Relaxed structures: Im-3m Li(100) on Pm-3m LaPd3(100)

13 cells of Li(100) on 9 of LaPd3(100), with [032] along [010]; the film is strained by +0.2% and +0.2% in the plane and −0.2% along its normal. The learned potential PET-MAD placed the film on the substrate, for up to three pairs of terminations. DFT then relaxed up to 6 Å on each side of the interface, with the rest of the substrate held and the rest of the film rigid, and the same atoms of each slab alone.

The interface (La27Li91Pd81), relaxed in r2SCAN+rVV10:
199
Lattice="12.5512 0 0 0 12.5512 0 0 0 35.84" pbc="T T F"
La 0 0.001 6.99
La 4.184 0.001 6.99
La 8.368 0.001 6.99
La 0 4.184 6.99
La 4.184 4.184 6.99
La 8.368 4.184 6.99
La 0 8.368 6.99
La 4.184 8.368 6.99
La 8.368 8.368 6.99
Pd 2.091 2.088 7.372
Pd 6.275 2.088 7.372
Pd 10.459 2.088 7.372
Pd 2.091 6.271 7.372
Pd 6.275 6.271 7.372
Pd 10.459 6.271 7.372
Pd 2.091 10.455 7.372
Pd 6.275 10.455 7.372
Pd 10.459 10.455 7.372
Pd 0.001 2.091 9.194
Pd 4.185 2.091 9.194
Pd 8.369 2.091 9.194
Pd 2.091 4.181 9.194
Pd 6.275 4.181 9.194
Pd 10.459 4.181 9.194
Pd 0.001 6.275 9.194
Pd 4.185 6.275 9.194
Pd 8.369 6.275 9.194
Pd 2.091 8.364 9.194
Pd 6.275 8.364 9.194
Pd 10.459 8.364 9.194
Pd 0.001 10.459 9.194
Pd 4.185 10.459 9.194
Pd 8.369 10.459 9.194
Pd 2.091 12.548 9.194
Pd 6.275 12.548 9.194
Pd 10.459 12.548 9.194
Pd 2.089 2.091 11.309
Pd 6.273 2.091 11.309
Pd 10.456 2.091 11.309
La 4.179 4.182 11.324
La 8.362 4.182 11.324
La 12.546 4.182 11.324
Pd 2.089 6.274 11.309
Pd 6.273 6.274 11.309
Pd 10.456 6.274 11.309
La 4.179 8.366 11.324
La 8.362 8.366 11.324
La 12.546 8.366 11.324
Pd 2.089 10.458 11.309
Pd 6.273 10.458 11.309
Pd 10.456 10.458 11.309
La 4.179 12.55 11.324
La 8.362 12.55 11.324
La 12.546 12.55 11.324
Pd 4.179 2.09 13.372
Pd 8.379 2.087 13.388
Pd 12.538 2.092 13.393
Pd 2.089 4.192 13.381
Pd 6.28 4.19 13.382
Pd 10.459 4.188 13.394
Pd 4.188 6.277 13.388
Pd 8.37 6.283 13.4
Pd 12.543 6.286 13.393
Pd 2.083 8.368 13.389
Pd 6.283 8.367 13.398
Pd 10.447 8.372 13.406
Pd 8.365 10.446 13.403
Pd 4.184 10.46 13.387
Pd 12.533 10.46 13.395
Pd 2.08 12.548 13.381
Pd 6.271 12.537 13.385
Pd 10.456 12.544 13.4
Pd 2.094 2.092 15.426
Pd 6.27 2.083 15.406
Pd 2.075 10.469 15.437
La 4.161 0.018 15.488
Pd 10.462 2.093 15.492
La 0.009 4.209 15.482
La 4.189 4.167 15.476
La 8.374 4.183 15.485
Pd 2.093 6.28 15.459
Pd 6.289 6.271 15.48
Pd 10.461 6.289 15.484
La 4.193 8.372 15.479
La 8.354 8.361 15.536
La 12.538 8.383 15.505
Pd 6.263 10.457 15.488
Pd 10.449 10.454 15.512
La 8.36 12.53 15.484
La 12.549 12.547 15.504
Pd 6.194 0.07 17.519
Pd 0.097 2.123 17.483
Pd 8.286 2.065 17.488
Pd 2.16 4.14 17.525
Pd 6.232 4.072 17.522
Pd 4.196 6.268 17.502
Pd 2.085 8.41 17.491
Pd 4.098 10.486 17.52
Pd 2.128 0.031 17.581
Pd 10.431 0 17.578
Pd 4.165 2.095 17.607
Pd 10.498 4.224 17.562
Pd 8.379 6.211 17.59
Pd 0.07 6.287 17.606
Pd 6.222 8.342 17.633
Pd 10.486 8.362 17.595
Pd 0.058 10.537 17.626
Pd 8.283 10.454 17.605
Li 10.47 2.126 18.809
Li 6.233 6.114 18.931
Li 10.403 10.499 18.938
Li 8.193 0.067 18.952
Li 0.049 0.202 19.005
Li 8.329 4.024 18.989
Li 0.166 4.109 18.969
Li 2.229 6.261 18.971
Li 10.527 6.252 19.002
Li 8.353 8.282 18.968
Li 4.032 8.394 19.038
Li 0.104 8.464 18.992
Li 6.105 10.516 18.959
Li 4.208 0.021 19.222
Li 4.143 4.207 19.22
Li 2.167 10.459 19.224
Li 2.12 2.069 19.298
Li 6.249 2.129 19.297
Li 0.262 6.342 20.695
Li 6.112 8.021 20.729
Li 8.097 10.389 20.71
Li 10.02 0.37 20.807
Li 8.507 5.977 20.819
Li 10.511 8.43 20.84
Li 12.326 10.917 20.803
Li 10.873 3.938 20.869
Li 4.248 2.142 21.831
Li 8.534 2.861 21.84
Li 5.973 4.902 21.847
Li 3.365 6.961 21.824
Li 4.738 10.28 21.758
Li 2.3 12.167 21.845
Li 6.875 0.23 21.867
Li 12.34 1.467 21.89
Li 1.604 4.069 21.858
Li 0.76 8.805 22.124
Li 8.158 8.094 22.494
Li 10.913 6.15 22.561
Li 10.084 10.813 22.554
Li 9.553 0.768 23.902
Li 1.829 1.734 23.902
Li 6.657 2.699 23.902
Li 11.484 3.665 23.902
Li 3.76 4.63 23.902
Li 8.588 5.596 23.902
Li 0.864 6.561 23.902
Li 5.691 7.527 23.902
Li 10.519 8.492 23.902
Li 2.795 9.458 23.902
Li 7.622 10.423 23.902
Li 12.449 11.389 23.902
Li 4.726 12.354 23.902
Li 7.138 0.287 25.583
Li 11.965 1.253 25.583
Li 4.241 2.218 25.583
Li 9.068 3.184 25.583
Li 1.345 4.149 25.583
Li 6.172 5.115 25.583
Li 10.999 6.08 25.583
Li 3.276 7.046 25.583
Li 8.103 8.011 25.583
Li 0.379 8.977 25.583
Li 5.207 9.942 25.583
Li 10.034 10.908 25.583
Li 2.31 11.873 25.583
Li 9.551 0.774 27.253
Li 1.827 1.74 27.253
Li 6.655 2.705 27.253
Li 11.482 3.671 27.253
Li 3.758 4.636 27.253
Li 8.586 5.602 27.253
Li 0.862 6.567 27.253
Li 5.689 7.533 27.253
Li 10.517 8.498 27.253
Li 2.793 9.464 27.253
Li 7.62 10.429 27.253
Li 12.448 11.395 27.253
Li 4.724 12.36 27.253
Li 7.135 0.293 29.099
Li 11.962 1.258 29.099
Li 4.239 2.224 29.099
Li 9.066 3.189 29.099
Li 1.342 4.155 29.099
Li 6.17 5.12 29.099
Li 10.997 6.086 29.099
Li 3.273 7.051 29.099
Li 8.101 8.017 29.099
Li 0.377 8.982 29.099
Li 5.204 9.948 29.099
Li 10.031 10.913 29.099
Li 2.308 11.879 29.099

The strained slab of Im-3m Li(100) alone (Li91), relaxed in r2SCAN+rVV10:
91
Lattice="12.5512 0 0 0 12.5512 0 0 0 24" pbc="T T F"
Li 7.136 0.297 6.802
Li 11.964 1.263 6.802
Li 4.24 2.228 6.802
Li 9.067 3.194 6.802
Li 1.344 4.159 6.802
Li 6.171 5.125 6.802
Li 10.998 6.09 6.802
Li 3.275 7.056 6.802
Li 8.102 8.021 6.802
Li 0.378 8.987 6.802
Li 5.205 9.952 6.802
Li 10.033 10.918 6.802
Li 2.309 11.883 6.802
Li 9.553 0.778 8.648
Li 1.829 1.744 8.648
Li 6.656 2.709 8.648
Li 11.483 3.675 8.648
Li 3.76 4.64 8.648
Li 8.587 5.606 8.648
Li 0.863 6.571 8.648
Li 5.691 7.537 8.648
Li 10.518 8.502 8.648
Li 2.794 9.468 8.648
Li 7.622 10.433 8.648
Li 12.449 11.399 8.648
Li 4.725 12.364 8.648
Li 7.14 0.292 10.319
Li 11.967 1.258 10.319
Li 4.243 2.223 10.319
Li 9.071 3.189 10.319
Li 1.347 4.154 10.319
Li 6.174 5.12 10.319
Li 11.002 6.085 10.319
Li 3.278 7.051 10.319
Li 8.105 8.016 10.319
Li 0.381 8.982 10.319
Li 5.209 9.947 10.319
Li 10.036 10.913 10.319
Li 2.312 11.878 10.319
Li 9.555 0.773 12.001
Li 1.831 1.738 12.001
Li 6.658 2.704 12.001
Li 11.485 3.669 12.001
Li 3.762 4.635 12.001
Li 8.589 5.6 12.001
Li 0.865 6.566 12.001
Li 5.693 7.531 12.001
Li 10.52 8.497 12.001
Li 2.796 9.462 12.001
Li 7.624 10.428 12.001
Li 12.451 11.393 12.001
Li 4.727 12.359 12.001
Li 7.139 0.292 13.682
Li 11.966 1.257 13.682
Li 4.242 2.223 13.682
Li 9.07 3.188 13.682
Li 1.346 4.154 13.682
Li 6.173 5.119 13.682
Li 11.001 6.085 13.682
Li 3.277 7.05 13.682
Li 8.104 8.016 13.682
Li 0.381 8.981 13.682
Li 5.208 9.947 13.682
Li 10.035 10.912 13.682
Li 2.312 11.878 13.682
Li 9.553 0.779 15.352
Li 1.829 1.744 15.352
Li 6.656 2.71 15.352
Li 11.484 3.675 15.352
Li 3.76 4.641 15.352
Li 8.587 5.606 15.352
Li 0.863 6.572 15.352
Li 5.691 7.537 15.352
Li 10.518 8.503 15.352
Li 2.794 9.468 15.352
Li 7.622 10.434 15.352
Li 12.449 11.399 15.352
Li 4.725 12.365 15.352
Li 7.136 0.297 17.198
Li 11.964 1.263 17.198
Li 4.24 2.228 17.198
Li 9.068 3.194 17.198
Li 1.344 4.159 17.198
Li 6.171 5.125 17.198
Li 10.998 6.09 17.198
Li 3.275 7.056 17.198
Li 8.102 8.021 17.198
Li 0.378 8.987 17.198
Li 5.205 9.952 17.198
Li 10.033 10.918 17.198
Li 2.309 11.883 17.198
